Relaxed structures from a DFT study of Fe on Al's site at the inversion domain boundary of the type IDB* on (10-10) in AlN (P63mc)

They can include metastable forms and reference structures, such as a clean host or a free molecule. Learned potentials proposed many of the starting structures, and made any amorphous part.

A guest at one site (Al167FeN168, net moment 5 μB), relaxed in r2SCAN:
336
Lattice="9.3213 0 0 0 9.9579 0 0 0 37.7299" pbc="T T T"
N -0.001 3.041 0.859
N 3.11 3.04 0.852
N 6.209 3.04 0.852
Al -0.001 4.941 0.862
Al 3.107 4.94 0.861
Al 6.213 4.94 0.861
N 3.108 8.021 0.861
N 6.212 8.021 0.861
N 9.32 8.021 0.862
Al 3.108 9.92 0.861
Al 6.211 9.92 0.861
Al 9.32 9.92 0.863
Al 1.557 2.45 1.746
Al 7.762 2.449 1.746
N 1.554 0.55 1.759
N 4.66 0.552 1.76
N 7.765 0.55 1.759
Al 4.66 2.453 1.758
N 1.553 5.534 1.755
N 4.66 5.529 1.761
N 7.767 5.534 1.755
Al 1.554 7.43 1.755
Al 4.66 7.429 1.759
Al 7.766 7.43 1.755
N 1.605 3.063 3.522
N 7.714 3.063 3.522
N 4.66 3.04 3.555
Al 4.66 4.94 3.558
Al 1.557 4.956 3.554
Al 7.762 4.956 3.554
N 1.557 8.012 3.552
N 4.66 8.022 3.554
N 7.762 8.012 3.552
Al 1.562 9.912 3.551
Al 4.66 9.921 3.556
Al 7.758 9.912 3.551
Al -0.001 7.435 4.448
Al 3.109 7.428 4.449
Al 6.21 7.428 4.449
N 3.107 0.55 4.454
N 6.213 0.55 4.454
N 9.32 0.489 4.455
Al 3.114 2.446 4.451
Al 6.205 2.446 4.451
Fe 9.32 2.454 4.451
N 3.11 5.534 4.456
N 6.21 5.534 4.456
N 9.32 5.532 4.454
N 3.107 3.048 6.247
N 6.213 3.048 6.247
N 3.107 8.029 6.245
N 6.212 8.029 6.245
N -0.001 3.072 6.316
Al 3.107 4.939 6.255
Al 6.213 4.939 6.255
Al 9.32 4.952 6.263
N -0.001 8.02 6.252
Al -0.001 9.909 6.268
Al 3.106 9.918 6.256
Al 6.213 9.918 6.256
N 1.553 0.541 7.124
N 4.66 0.544 7.121
N 7.766 0.541 7.124
Al 1.56 2.461 7.128
Al 4.66 2.464 7.118
Al 7.759 2.461 7.128
N 1.558 5.527 7.122
N 4.66 5.521 7.121
N 7.762 5.527 7.122
Al 1.556 7.443 7.118
Al 4.66 7.441 7.115
Al 7.763 7.443 7.118
Al 1.554 0.637 9.007
Al 4.66 0.64 9.003
Al 7.766 0.637 9.007
N 1.557 2.556 9.007
N 4.66 2.561 8.998
N 7.762 2.555 9.007
Al 1.554 5.62 9.002
Al 4.66 5.619 9.002
Al 7.766 5.62 9.002
N 1.553 7.541 8.998
N 4.66 7.539 8.996
N 7.766 7.541 8.998
N -0.001 0.053 9.873
N 3.108 0.053 9.873
N 6.211 0.053 9.873
Al -0.001 3.142 9.861
Al 3.108 3.143 9.866
Al 6.211 3.143 9.866
N -0.001 5.033 9.869
N 3.107 5.033 9.872
N 6.213 5.033 9.872
Al -0.001 8.122 9.862
Al 3.107 8.122 9.862
Al 6.212 8.122 9.862
Al -0.001 0.654 11.668
Al 3.107 0.654 11.669
Al 6.213 0.654 11.669
N -0.001 2.551 11.663
N 3.107 2.551 11.665
N 6.212 2.551 11.665
Al -0.001 5.632 11.666
Al 3.106 5.633 11.668
Al 6.213 5.633 11.668
N -0.001 7.529 11.662
N 3.107 7.53 11.663
N 6.213 7.53 11.663
N 1.553 0.061 12.559
N 4.66 0.061 12.56
N 7.767 0.061 12.559
Al 1.553 3.139 12.558
Al 4.66 3.139 12.56
Al 7.767 3.139 12.558
N 1.553 5.04 12.558
N 4.66 5.04 12.559
N 7.767 5.04 12.558
Al 1.553 8.118 12.557
Al 4.66 8.118 12.558
Al 7.767 8.118 12.557
Al 1.553 0.651 14.353
Al 4.66 0.651 14.354
Al 7.767 0.651 14.353
N 1.553 2.551 14.353
N 4.66 2.551 14.354
N 7.767 2.551 14.353
Al 1.553 5.63 14.353
Al 4.66 5.63 14.354
Al 7.767 5.63 14.353
N 1.553 7.53 14.352
N 4.66 7.53 14.353
N 7.767 7.53 14.352
N -0.001 0.061 15.249
N 3.106 0.061 15.249
N 6.214 0.061 15.249
Al -0.001 3.14 15.249
Al 3.106 3.14 15.249
Al 6.214 3.14 15.249
N -0.001 5.04 15.249
N 3.106 5.04 15.249
N 6.214 5.04 15.249
Al -0.001 8.119 15.248
Al 3.106 8.119 15.249
Al 6.213 8.119 15.249
Al -0.001 0.651 17.042
Al 3.106 0.651 17.043
Al 6.213 0.651 17.043
N -0.001 2.551 17.042
N 3.106 2.551 17.043
N 6.213 2.551 17.043
Al -0.001 5.63 17.042
Al 3.106 5.63 17.042
Al 6.213 5.63 17.042
N -0.001 7.53 17.042
N 3.106 7.53 17.042
N 6.213 7.53 17.042
N 1.553 0.061 17.939
N 4.66 0.061 17.939
N 7.767 0.061 17.939
Al 1.553 3.141 17.939
Al 4.66 3.141 17.939
Al 7.767 3.141 17.939
N 1.553 5.04 17.938
N 4.66 5.04 17.938
N 7.767 5.04 17.938
Al 1.553 8.119 17.938
Al 4.66 8.119 17.938
Al 7.767 8.119 17.938
Al 1.553 0.651 19.732
Al 4.66 0.651 19.732
Al 7.767 0.651 19.732
N 1.553 2.551 19.732
N 4.66 2.551 19.732
N 7.767 2.551 19.732
Al 1.553 5.63 19.732
Al 4.66 5.63 19.732
Al 7.767 5.63 19.732
N 1.553 7.53 19.732
N 4.66 7.53 19.732
N 7.767 7.53 19.732
N -0.001 0.062 20.628
N 3.106 0.062 20.628
N 6.213 0.062 20.628
Al -0.001 3.141 20.627
Al 3.106 3.141 20.627
Al 6.213 3.141 20.627
N -0.001 5.041 20.628
N 3.106 5.041 20.628
N 6.213 5.041 20.628
Al -0.001 8.12 20.627
Al 3.106 8.12 20.627
Al 6.213 8.12 20.627
Al -0.001 0.65 22.423
Al 3.106 0.65 22.423
Al 6.213 0.65 22.423
N -0.001 2.551 22.422
N 3.106 2.551 22.422
N 6.213 2.551 22.422
Al -0.001 5.629 22.423
Al 3.106 5.629 22.423
Al 6.213 5.629 22.423
N -0.001 7.53 22.422
N 3.106 7.53 22.422
N 6.213 7.53 22.422
N 1.553 0.062 23.318
N 4.66 0.062 23.318
N 7.767 0.062 23.318
Al 1.553 3.144 23.312
Al 4.66 3.144 23.312
Al 7.767 3.144 23.312
N 1.553 5.041 23.318
N 4.66 5.041 23.318
N 7.767 5.041 23.318
Al 1.553 8.123 23.312
Al 4.66 8.123 23.312
Al 7.767 8.123 23.312
Al 1.553 0.654 25.118
Al 4.66 0.654 25.118
Al 7.767 0.654 25.118
N 1.553 2.544 25.108
N 4.66 2.544 25.108
N 7.767 2.544 25.108
Al 1.553 5.633 25.118
Al 4.66 5.633 25.118
Al 7.767 5.633 25.118
N 1.553 7.523 25.108
N 4.66 7.523 25.108
N 7.767 7.523 25.108
N -0.001 0.071 25.982
N 3.106 0.071 25.982
N 6.213 0.071 25.982
Al -0.001 3.13 25.976
Al 3.106 3.13 25.976
Al 6.213 3.13 25.976
N -0.001 5.05 25.982
N 3.106 5.05 25.982
N 6.213 5.05 25.982
Al -0.001 8.108 25.976
Al 3.106 8.108 25.976
Al 6.213 8.108 25.976
N -0.001 3.031 27.856
N 3.106 3.031 27.856
N 6.213 3.031 27.856
Al -0.001 4.951 27.862
Al 3.106 4.951 27.862
Al 6.213 4.951 27.862
N -0.001 8.01 27.856
N 3.106 8.01 27.856
N 6.213 8.01 27.856
Al -0.001 9.93 27.862
Al 3.106 9.93 27.862
Al 6.213 9.93 27.862
N 1.553 0.558 28.73
N 4.66 0.558 28.73
N 7.767 0.558 28.73
Al 1.553 2.448 28.72
Al 4.66 2.448 28.72
Al 7.767 2.448 28.72
N 1.553 5.537 28.73
N 4.66 5.537 28.73
N 7.767 5.537 28.73
Al 1.553 7.427 28.72
Al 4.66 7.427 28.72
Al 7.767 7.427 28.72
N 1.553 3.04 30.52
N 4.66 3.04 30.52
N 7.767 3.04 30.52
Al 1.553 4.937 30.526
Al 4.66 4.937 30.526
Al 7.767 4.937 30.526
N 1.553 8.019 30.521
N 4.66 8.019 30.521
N 7.767 8.019 30.521
Al 1.553 9.916 30.526
Al 4.66 9.916 30.526
Al 7.767 9.916 30.526
N -0.001 0.551 31.417
N 3.106 0.551 31.417
N 6.213 0.551 31.417
Al -0.001 2.452 31.415
Al 3.106 2.452 31.414
Al 6.214 2.452 31.414
N -0.001 5.53 31.417
N 3.106 5.53 31.417
N 6.213 5.53 31.417
Al -0.001 7.431 31.416
Al 3.106 7.431 31.415
Al 6.213 7.431 31.415
N -0.001 3.041 33.21
N 3.106 3.041 33.209
N 6.214 3.04 33.209
Al -0.001 4.94 33.211
Al 3.106 4.94 33.211
Al 6.213 4.94 33.211
N -0.001 8.019 33.211
N 3.106 8.019 33.21
N 6.214 8.019 33.21
Al -0.001 9.919 33.211
Al 3.106 9.919 33.211
Al 6.214 9.919 33.211
N 1.553 0.551 34.107
N 4.66 0.551 34.106
N 7.767 0.551 34.107
Al 1.553 2.451 34.105
Al 4.66 2.451 34.103
Al 7.767 2.451 34.105
N 1.553 5.53 34.107
N 4.66 5.53 34.106
N 7.767 5.53 34.107
Al 1.553 7.43 34.107
Al 4.66 7.43 34.106
Al 7.767 7.43 34.107
N 1.553 3.041 35.899
N 4.66 3.041 35.895
N 7.767 3.041 35.899
Al 1.553 4.941 35.901
Al 4.66 4.941 35.9
Al 7.767 4.941 35.901
N 1.553 8.02 35.901
N 4.66 8.019 35.9
N 7.767 8.02 35.901
Al 1.553 9.919 35.901
Al 4.66 9.919 35.899
Al 7.767 9.919 35.901
N -0.001 0.552 36.798
N 3.107 0.551 36.796
N 6.213 0.551 36.796
Al -0.001 2.452 36.795
Al 3.108 2.451 36.792
Al 6.211 2.451 36.792
N -0.001 5.53 36.797
N 3.107 5.53 36.797
N 6.213 5.53 36.797
Al -0.001 7.43 36.798
Al 3.107 7.43 36.797
Al 6.213 7.43 36.797

A guest at one site (Al167FeN168, net moment 5 μB), relaxed in r2SCAN:
336
Lattice="9.3213 0 0 0 9.9579 0 0 0 37.7299" pbc="T T T"
N 3.111 3.044 0.86
N 6.214 3.04 0.862
N 9.316 3.044 0.86
Al 3.11 4.94 0.86
Al 6.214 4.94 0.863
Al 9.318 4.94 0.86
N 3.107 8.018 0.86
N 6.214 8.02 0.863
N 9.32 8.018 0.86
Al 3.115 9.917 0.851
Al 6.214 9.92 0.861
Al 9.313 9.917 0.851
N 1.553 0.573 1.695
Al 1.553 7.42 1.748
N 4.661 0.55 1.76
N 7.767 0.55 1.76
Al 1.553 2.464 1.753
Al 4.661 2.451 1.759
Al 7.767 2.451 1.759
N 1.553 5.521 1.755
N 4.661 5.531 1.761
N 7.767 5.531 1.761
Al 4.66 7.429 1.759
Al 7.767 7.429 1.759
N 1.553 3.041 3.555
N 4.664 3.043 3.553
N 7.764 3.044 3.553
Al 1.553 4.949 3.557
Al 4.664 4.941 3.556
Al 7.764 4.941 3.556
N 1.553 7.955 3.555
N 4.661 8.017 3.555
N 7.767 8.017 3.555
Fe 1.553 9.925 3.556
Al 4.668 9.918 3.555
Al 7.759 9.918 3.555
Al 6.214 2.445 4.447
Al 6.214 7.426 4.449
N 6.214 0.549 4.454
N 3.16 0.572 4.488
N 9.268 0.573 4.488
Al 3.111 2.462 4.452
Al 9.316 2.462 4.452
N 3.112 5.521 4.458
N 6.214 5.53 4.455
N 9.316 5.521 4.458
Al 3.116 7.417 4.454
Al 9.312 7.417 4.454
N 6.214 3.045 6.245
N 3.108 8.025 6.247
N 6.214 8.026 6.245
N 9.32 8.025 6.247
N -0.001 3.05 6.252
N 3.107 3.05 6.252
Al 3.108 4.937 6.26
Al 6.214 4.936 6.256
Al 9.32 4.937 6.26
Al 3.111 9.914 6.27
Al 6.214 9.917 6.257
Al 9.316 9.914 6.27
N 1.553 0.541 7.125
N 4.665 0.539 7.132
N 7.763 0.539 7.132
Al 1.553 2.462 7.117
Al 4.661 2.459 7.117
Al 7.767 2.459 7.117
N 1.553 5.522 7.121
N 4.662 5.521 7.123
N 7.766 5.521 7.123
Al 1.553 7.441 7.115
Al 4.662 7.441 7.117
Al 7.765 7.441 7.117
Al 1.553 0.641 9.005
Al 4.662 0.642 9.009
Al 7.766 0.642 9.009
N 1.553 2.561 8.998
N 4.661 2.562 8.998
N 7.767 2.562 8.999
Al 1.553 5.62 9.002
Al 4.661 5.62 9.003
Al 7.767 5.62 9.003
N 1.553 7.541 8.996
N 4.661 7.54 8.997
N 7.767 7.54 8.997
N 0 0.056 9.873
N 3.107 0.056 9.873
N 6.214 0.055 9.877
Al 0 3.145 9.862
Al 3.107 3.145 9.862
Al 6.214 3.145 9.863
N 0 5.035 9.871
N 3.107 5.035 9.871
N 6.214 5.035 9.872
Al 0 8.123 9.861
Al 3.107 8.123 9.861
Al 6.214 8.123 9.863
Al 0 0.655 11.669
Al 3.107 0.655 11.669
Al 6.214 0.656 11.671
N 0 2.553 11.662
N 3.107 2.553 11.662
N 6.214 2.553 11.663
Al 0 5.634 11.667
Al 3.107 5.634 11.667
Al 6.214 5.634 11.668
N 0 7.532 11.662
N 3.107 7.531 11.662
N 6.214 7.531 11.663
N 1.553 0.063 12.56
N 4.66 0.063 12.56
N 7.768 0.063 12.56
Al 1.553 3.141 12.557
Al 4.66 3.141 12.557
Al 7.768 3.141 12.557
N 1.553 5.042 12.558
N 4.66 5.042 12.559
N 7.768 5.042 12.559
Al 1.553 8.12 12.557
Al 4.66 8.119 12.557
Al 7.768 8.12 12.557
Al 1.553 0.653 14.354
Al 4.66 0.653 14.354
Al 7.768 0.653 14.354
N 1.553 2.552 14.352
N 4.66 2.552 14.353
N 7.768 2.552 14.353
Al 1.553 5.632 14.353
Al 4.66 5.632 14.353
Al 7.768 5.632 14.353
N 1.553 7.531 14.352
N 4.66 7.531 14.352
N 7.768 7.531 14.352
N 0 0.063 15.249
N 3.107 0.063 15.249
N 6.214 0.063 15.249
Al 0 3.142 15.248
Al 3.107 3.142 15.248
Al 6.214 3.142 15.248
N 0 5.042 15.249
N 3.107 5.042 15.249
N 6.214 5.042 15.248
Al 0 8.121 15.248
Al 3.107 8.121 15.248
Al 6.214 8.121 15.248
Al 0 0.652 17.043
Al 3.107 0.652 17.043
Al 6.214 0.652 17.043
N 0 2.552 17.042
N 3.107 2.552 17.042
N 6.214 2.552 17.042
Al 0 5.631 17.042
Al 3.107 5.631 17.042
Al 6.214 5.631 17.042
N 0 7.531 17.042
N 3.107 7.531 17.042
N 6.214 7.531 17.042
N 1.553 0.063 17.939
N 4.66 0.063 17.939
N 7.767 0.063 17.939
Al 1.553 3.142 17.938
Al 4.66 3.142 17.938
Al 7.767 3.142 17.938
N 1.553 5.042 17.938
N 4.66 5.042 17.938
N 7.767 5.042 17.938
Al 1.553 8.121 17.938
Al 4.66 8.121 17.938
Al 7.767 8.121 17.938
Al 1.553 0.652 19.732
Al 4.66 0.652 19.732
Al 7.767 0.652 19.732
N 1.553 2.552 19.732
N 4.66 2.552 19.732
N 7.767 2.552 19.732
Al 1.553 5.631 19.732
Al 4.66 5.631 19.732
Al 7.767 5.631 19.732
N 1.553 7.531 19.732
N 4.66 7.531 19.732
N 7.767 7.531 19.732
N 0 0.062 20.628
N 3.107 0.062 20.628
N 6.214 0.062 20.628
Al 0 3.142 20.627
Al 3.107 3.142 20.627
Al 6.214 3.142 20.627
N 0 5.041 20.628
N 3.107 5.041 20.628
N 6.214 5.041 20.628
Al 0 8.121 20.627
Al 3.107 8.121 20.627
Al 6.214 8.121 20.627
Al 0 0.651 22.423
Al 3.107 0.651 22.423
Al 6.214 0.651 22.423
N 0 2.552 22.421
N 3.107 2.552 22.421
N 6.214 2.552 22.421
Al 0 5.63 22.423
Al 3.107 5.63 22.423
Al 6.214 5.63 22.423
N 0 7.531 22.421
N 3.107 7.531 22.421
N 6.214 7.531 22.421
N 1.553 0.062 23.318
N 4.66 0.062 23.318
N 7.767 0.062 23.318
Al 1.553 3.144 23.312
Al 4.66 3.144 23.312
Al 7.767 3.144 23.312
N 1.553 5.041 23.318
N 4.66 5.041 23.318
N 7.767 5.041 23.318
Al 1.553 8.123 23.312
Al 4.66 8.123 23.312
Al 7.767 8.123 23.312
Al 1.553 0.655 25.118
Al 4.66 0.655 25.118
Al 7.767 0.655 25.118
N 1.553 2.544 25.108
N 4.66 2.544 25.108
N 7.767 2.544 25.108
Al 1.553 5.633 25.118
Al 4.66 5.633 25.118
Al 7.767 5.633 25.118
N 1.553 7.523 25.108
N 4.66 7.523 25.108
N 7.767 7.523 25.108
N 0 0.071 25.982
N 3.107 0.071 25.982
N 6.214 0.071 25.982
Al 0 3.13 25.976
Al 3.107 3.13 25.976
Al 6.214 3.13 25.976
N 0 5.05 25.982
N 3.107 5.05 25.982
N 6.214 5.05 25.982
Al 0 8.109 25.976
Al 3.107 8.109 25.976
Al 6.214 8.109 25.976
N 0 3.031 27.856
N 3.107 3.031 27.856
N 6.214 3.031 27.856
Al 0 4.952 27.862
Al 3.107 4.952 27.862
Al 6.214 4.952 27.862
N 0 8.01 27.856
N 3.107 8.01 27.856
N 6.214 8.01 27.856
Al 0 9.931 27.862
Al 3.107 9.931 27.862
Al 6.214 9.931 27.862
N 1.553 0.558 28.73
N 4.66 0.558 28.729
N 7.768 0.558 28.729
Al 1.553 2.448 28.72
Al 4.66 2.448 28.72
Al 7.767 2.448 28.72
N 1.553 5.537 28.73
N 4.66 5.537 28.73
N 7.767 5.537 28.73
Al 1.553 7.427 28.72
Al 4.66 7.427 28.72
Al 7.767 7.427 28.72
N 1.553 3.04 30.52
N 4.66 3.04 30.52
N 7.768 3.04 30.52
Al 1.553 4.937 30.526
Al 4.66 4.937 30.526
Al 7.768 4.937 30.526
N 1.553 8.019 30.52
N 4.66 8.019 30.52
N 7.768 8.019 30.52
Al 1.553 9.916 30.526
Al 4.66 9.916 30.525
Al 7.768 9.916 30.525
N 0 0.551 31.416
N 3.107 0.551 31.416
N 6.214 0.551 31.415
Al 0 2.452 31.415
Al 3.107 2.452 31.415
Al 6.214 2.452 31.415
N 0 5.53 31.417
N 3.107 5.53 31.417
N 6.214 5.53 31.416
Al 0 7.431 31.415
Al 3.107 7.431 31.415
Al 6.214 7.431 31.414
N 0 3.04 33.211
N 3.107 3.04 33.211
N 6.214 3.04 33.21
Al 0 4.94 33.211
Al 3.107 4.94 33.211
Al 6.214 4.94 33.211
N 0 8.019 33.21
N 3.107 8.019 33.21
N 6.214 8.019 33.209
Al 0 9.919 33.21
Al 3.107 9.919 33.21
Al 6.214 9.919 33.208
N 1.553 0.551 34.105
N 4.662 0.551 34.104
N 7.766 0.551 34.104
Al 1.553 2.451 34.107
Al 4.661 2.451 34.106
Al 7.767 2.451 34.106
N 1.553 5.53 34.107
N 4.661 5.53 34.107
N 7.767 5.53 34.107
Al 1.553 7.43 34.106
Al 4.661 7.429 34.106
Al 7.767 7.429 34.106
N 1.553 3.039 35.902
N 4.661 3.041 35.9
N 7.767 3.041 35.9
Al 1.553 4.94 35.901
Al 4.661 4.94 35.9
Al 7.767 4.94 35.9
N 1.553 8.02 35.9
N 4.662 8.019 35.9
N 7.766 8.019 35.9
Al 1.553 9.92 35.899
Al 4.663 9.918 35.896
Al 7.765 9.918 35.896
N 3.112 0.55 36.789
N 6.214 0.551 36.796
N 9.316 0.55 36.789
Al 3.108 2.45 36.797
Al 9.32 2.45 36.797
Al 6.214 2.451 36.797
N 3.107 5.53 36.797
N 6.214 5.529 36.799
N 9.32 5.53 36.797
Al 3.108 7.43 36.795
Al 6.214 7.429 36.798
Al 9.32 7.43 36.795

A guest at one site (Al167FeN168, net moment 5 μB), relaxed in r2SCAN:
336
Lattice="9.3213 0 0 0 9.9579 0 0 0 37.7299" pbc="T T T"
N 0 3.04 0.864
N 3.107 3.04 0.864
N 6.214 3.04 0.864
Al 0 4.94 0.864
Al 3.107 4.94 0.864
Al 6.214 4.94 0.864
N 0 8.019 0.864
N 3.107 8.019 0.864
N 6.214 8.019 0.864
Al 0 9.919 0.864
Al 3.107 9.919 0.864
Al 6.214 9.919 0.864
N 1.554 0.551 1.76
N 4.661 0.551 1.76
N 7.768 0.551 1.76
Al 1.554 2.45 1.759
Al 4.661 2.45 1.759
Al 7.768 2.45 1.759
N 1.554 5.53 1.76
N 4.661 5.53 1.76
N 7.768 5.53 1.76
Al 1.554 7.429 1.759
Al 4.661 7.429 1.759
Al 7.768 7.429 1.759
N 1.554 3.041 3.553
N 4.661 3.04 3.553
N 7.768 3.041 3.553
Al 1.554 4.942 3.555
Al 4.661 4.942 3.555
Al 7.768 4.942 3.555
N 1.554 8.019 3.554
N 4.661 8.019 3.554
N 7.768 8.019 3.554
Al 1.553 9.92 3.555
Al 4.661 9.921 3.555
Al 7.768 9.92 3.555
N 0 0.551 4.45
N 3.107 0.551 4.449
N 6.214 0.551 4.449
Al 0 2.448 4.444
Al 3.107 2.448 4.444
Al 6.214 2.448 4.444
N 3.107 5.53 4.45
N 6.214 5.53 4.45
Al 0 7.427 4.445
Al 3.107 7.427 4.444
Al 6.214 7.427 4.444
N 0 5.53 4.45
N 0 3.048 6.24
N 3.107 3.048 6.24
N 6.215 3.048 6.24
N 0 8.027 6.24
N 3.107 8.027 6.24
N 6.214 8.027 6.24
Al 0 9.917 6.25
Al 3.107 9.917 6.249
Al 6.214 9.917 6.249
Al 0 4.938 6.25
Al 3.107 4.938 6.25
Al 6.214 4.938 6.25
N 1.554 0.542 7.113
N 4.661 0.542 7.112
N 7.768 0.542 7.113
Al 1.554 2.462 7.108
Al 4.661 2.463 7.107
Al 7.768 2.462 7.108
N 1.554 5.521 7.114
N 4.661 5.52 7.114
N 7.768 5.521 7.114
Al 1.554 7.441 7.109
Al 4.661 7.441 7.108
Al 7.768 7.441 7.109
Al 1.554 0.64 8.993
Al 4.661 0.64 8.991
Al 7.768 0.64 8.993
N 1.554 2.561 8.989
N 4.661 2.561 8.987
N 7.768 2.561 8.989
Al 1.554 5.619 8.995
Al 4.661 5.619 8.994
Al 7.768 5.619 8.995
N 1.553 7.539 8.989
N 4.661 7.539 8.988
N 7.768 7.539 8.989
N 0 0.055 9.861
N 3.108 0.054 9.859
N 6.213 0.055 9.859
Al 0 3.144 9.853
Al 3.108 3.144 9.852
Al 6.214 3.144 9.852
N 0 5.034 9.863
N 3.107 5.034 9.863
N 6.214 5.034 9.863
Al 0 8.123 9.853
Al 3.107 8.122 9.852
Al 6.214 8.122 9.852
Al 0 0.653 11.657
Al 3.11 0.655 11.654
Al 6.211 0.655 11.654
N 0 2.551 11.653
N 3.108 2.552 11.652
N 6.213 2.552 11.652
Al 0 5.634 11.659
Al 3.108 5.633 11.659
Al 6.214 5.633 11.659
N 0 7.531 11.655
N 3.108 7.53 11.653
N 6.214 7.53 11.653
N 1.559 0.062 12.541
N 4.661 0.062 12.549
N 7.762 0.062 12.541
Al 1.554 3.14 12.546
Al 4.661 3.14 12.549
Al 7.767 3.14 12.546
N 1.554 5.04 12.549
N 7.767 5.04 12.549
Al 1.555 8.119 12.548
Al 4.661 8.118 12.548
Al 7.766 8.119 12.548
N 4.661 5.041 12.551
Al 1.562 0.653 14.334
Al 4.661 0.651 14.344
Al 7.76 0.653 14.334
N 1.554 2.553 14.343
N 4.661 2.551 14.345
N 7.767 2.553 14.343
Al 1.557 5.63 14.344
Al 4.661 5.631 14.346
Al 7.764 5.63 14.344
N 1.558 7.527 14.343
N 4.661 7.531 14.344
N 7.763 7.527 14.343
N 0 0.04 15.177
N 3.108 0.062 15.242
N 6.214 0.062 15.242
Al 0 3.15 15.231
Al 3.107 3.141 15.243
Al 6.214 3.141 15.243
N 0 5.049 15.237
N 3.108 5.04 15.243
N 6.213 5.04 15.243
Al 0 8.106 15.237
Al 3.108 8.119 15.242
Al 6.214 8.119 15.242
Fe 0 0.647 17.038
Al 3.115 0.654 17.036
Al 6.206 0.654 17.036
N 0 2.615 17.038
N 3.107 2.553 17.038
N 6.214 2.553 17.038
Al 0 5.623 17.039
Al 3.11 5.63 17.037
Al 6.211 5.63 17.037
N 0 7.529 17.038
N 3.111 7.527 17.035
N 6.211 7.527 17.035
N 4.661 0.063 17.936
Al 4.661 3.141 17.938
Al 1.563 3.151 17.942
Al 7.758 3.151 17.942
N 1.559 5.049 17.94
N 4.661 5.04 17.938
N 7.763 5.049 17.94
Al 1.558 8.106 17.939
Al 4.661 8.122 17.935
Al 7.763 8.106 17.939
N 1.607 0.04 17.97
N 7.714 0.04 17.97
Al 4.661 0.65 19.733
Al 1.558 0.653 19.745
Al 7.763 0.653 19.745
N 1.555 2.553 19.733
N 4.661 2.551 19.732
N 7.766 2.553 19.733
Al 1.555 5.63 19.736
Al 4.661 5.631 19.732
Al 7.767 5.63 19.736
N 1.553 7.527 19.737
N 4.661 7.532 19.73
N 7.768 7.527 19.737
N 0 0.063 20.632
N 3.111 0.063 20.64
N 6.21 0.063 20.64
Al 0 3.141 20.629
Al 3.109 3.141 20.631
Al 6.212 3.141 20.631
N 0 5.04 20.63
N 3.109 5.041 20.631
N 6.213 5.041 20.631
Al 0 8.12 20.63
Al 3.108 8.122 20.63
Al 6.214 8.122 20.63
Al 0 0.65 22.428
Al 3.109 0.651 22.431
Al 6.212 0.651 22.431
N 0 2.551 22.424
N 3.108 2.552 22.425
N 6.214 2.552 22.425
Al 0 5.629 22.426
Al 3.108 5.629 22.426
Al 6.214 5.629 22.426
N 0 7.531 22.425
N 3.108 7.53 22.425
N 6.214 7.53 22.425
N 1.554 0.062 23.323
N 4.661 0.062 23.327
N 7.768 0.062 23.323
Al 1.553 3.144 23.316
Al 4.661 3.145 23.317
Al 7.768 3.144 23.316
N 1.553 5.041 23.321
N 4.661 5.042 23.322
N 7.768 5.041 23.321
Al 1.554 8.123 23.316
Al 4.661 8.123 23.317
Al 7.767 8.123 23.316
Al 1.553 0.654 25.123
Al 4.661 0.655 25.125
Al 7.768 0.654 25.123
N 1.553 2.545 25.112
N 4.661 2.545 25.113
N 7.768 2.545 25.112
Al 1.554 5.633 25.121
Al 4.661 5.633 25.122
Al 7.768 5.633 25.121
N 1.554 7.523 25.112
N 4.661 7.523 25.113
N 7.768 7.523 25.112
N 0 0.071 25.987
N 3.107 0.072 25.987
N 6.215 0.071 25.987
Al 0 3.13 25.98
Al 3.107 3.13 25.98
Al 6.214 3.13 25.98
N 0 5.05 25.985
N 3.107 5.05 25.986
N 6.214 5.05 25.986
Al 0 8.109 25.98
Al 3.107 8.109 25.981
Al 6.214 8.109 25.981
N 0 3.031 27.86
N 3.107 3.031 27.86
N 6.214 3.031 27.86
Al 0 4.952 27.866
Al 3.107 4.952 27.866
Al 6.214 4.952 27.866
N 0 8.01 27.86
N 3.107 8.01 27.861
N 6.214 8.01 27.861
Al 0 9.93 27.866
Al 3.107 9.93 27.867
Al 6.214 9.93 27.867
N 1.553 0.558 28.735
N 4.661 0.558 28.735
N 7.768 0.558 28.735
Al 1.553 2.448 28.724
Al 4.661 2.448 28.724
Al 7.768 2.448 28.724
N 1.553 5.537 28.734
N 4.661 5.537 28.734
N 7.768 5.537 28.734
Al 1.553 7.427 28.724
Al 4.661 7.427 28.724
Al 7.768 7.427 28.724
N 1.554 3.04 30.525
N 4.661 3.04 30.525
N 7.768 3.04 30.525
Al 1.554 4.937 30.53
Al 4.661 4.937 30.53
Al 7.768 4.937 30.53
N 1.554 8.019 30.525
N 4.661 8.019 30.525
N 7.768 8.019 30.525
Al 1.553 9.916 30.53
Al 4.661 9.916 30.53
Al 7.768 9.916 30.53
N 0 0.551 31.421
N 3.107 0.551 31.421
N 6.214 0.551 31.421
Al 0 2.452 31.419
Al 3.107 2.452 31.419
Al 6.214 2.452 31.419
N 0 5.53 31.421
N 3.107 5.53 31.421
N 6.214 5.53 31.421
Al 0 7.431 31.419
Al 3.107 7.431 31.419
Al 6.214 7.431 31.419
N 0 3.04 33.214
N 3.107 3.04 33.214
N 6.214 3.04 33.214
Al 0 4.94 33.215
Al 3.107 4.94 33.215
Al 6.214 4.94 33.215
N 0 8.019 33.214
N 3.107 8.019 33.214
N 6.214 8.019 33.214
Al 0 9.919 33.215
Al 3.107 9.919 33.215
Al 6.214 9.919 33.215
N 1.554 0.551 34.111
N 4.661 0.551 34.111
N 7.768 0.551 34.111
Al 1.554 2.451 34.11
Al 4.661 2.451 34.11
Al 7.768 2.451 34.11
N 1.554 5.53 34.111
N 4.661 5.53 34.111
N 7.768 5.53 34.111
Al 1.554 7.43 34.11
Al 4.661 7.43 34.11
Al 7.768 7.43 34.11
N 1.554 3.04 35.904
N 4.661 3.04 35.904
N 7.768 3.04 35.904
Al 1.554 4.94 35.904
Al 4.661 4.94 35.904
Al 7.768 4.94 35.904
N 1.554 8.019 35.904
N 4.661 8.019 35.904
N 7.768 8.019 35.904
Al 1.554 9.919 35.904
Al 4.661 9.919 35.904
Al 7.768 9.919 35.904
N 0 0.551 36.8
N 3.107 0.551 36.8
N 6.214 0.551 36.8
Al 0 2.451 36.8
Al 3.107 2.451 36.8
Al 6.214 2.451 36.8
N 0 5.53 36.8
N 3.107 5.53 36.8
N 6.214 5.53 36.8
Al 0 7.43 36.8
Al 3.107 7.43 36.8
Al 6.214 7.43 36.8
